Cd2HgZn2Te5 (I-4m2)

Cd2HgZn2Te5 was modelled from Mg2HgZn2Se5 (I-4m2; itself a constructed crystal) by replacing Se by Te, then replacing Mg by Cd.

VASP relaxed the cell in PBEsol, with PBE PAW potentials (Zn, Cd, Te, Hg), a 450 eV cutoff, Gaussian smearing of 0.02 eV. That geometry also served for G0W0@r2SCAN (VASP). A copy was also relaxed with the machine-learned potential PET-MAD-S 1.6+D3(BJ).

Computing times, on virtual CPUs of a shared Intel Xeon server
Method | k-points | One run
PBEsol (VASP) | 6×6×6 | 4.2 min on 1 CPU
r2SCAN (VASP) | 6×6×6 | 3.3 min on 8 CPUs
TASK (VASP) | 6×6×6 | 9.1 min on 2 CPUs
HSE06 (VASP) | 3×3×3 | 3.8 min on 12 CPUs
r2SCAN0 (VASP) | 3×3×3 | 5.3 min on 12 CPUs
G0W0@r2SCAN (VASP) | 3×3×3 | 30 min on 16 CPUs
evGW0@r2SCAN (VASP) | 2×2×2 | 25 min on 16 CPUs
PET-MAD-S 1.6+D3(BJ) | n/a | under 1 s on 1 CPU
One run is the wall time to compute the 10-atom cell from scratch, at fixed geometry with those k-points, plus any analysis of its bands, orbitals and charges, which differs between methods.

The G0W0@r2SCAN gap is rough, as its basis and k-mesh aren't fully converged. Spin-orbit coupling is left out of the properties listed below, though the crystal holds Hg and Te.

The crystal is tetragonal, I-4m2 (No. 119), with a = 4.465 Å, c = 31.761 Å. Its sites are Cd 4e (0, 0, 0.1970); Zn 4e (0, 0, 0.4015); Te 2c (0, 1/2, 1/4), 4f (0, 1/2, 0.0535), 4f (1/2, 0, 0.1438); Hg 2a (0, 0, 0).

Property | Method and value
Band gap (eV) | PBEsol gives 0.46, G0W0@r2SCAN gives 1.56
Formation energy (eV/atom) | PBEsol gives −0.329, PET-MAD-S 1.6+D3(BJ) gives −0.473
Volume per atom (Å³) | PBEsol gives 31.66, PET-MAD-S 1.6+D3(BJ) gives 31.81
Bulk modulus (GPa) | PBEsol gives 45, PET-MAD-S 1.6+D3(BJ) gives 44

In PBEsol the gap is direct; the valence edge is mainly Te p. The self-consistent evGW0@r2SCAN in the program VASP gives a band gap of 1.59 eV. r2SCAN0 typically makes a semiconductor's gap 0.7 eV too wide. The hybrid r2SCAN0 in the program VASP disagrees on the band gap, giving 2.33 eV.

At 0 K, PBEsol finds no imaginary vibration at the zone centre.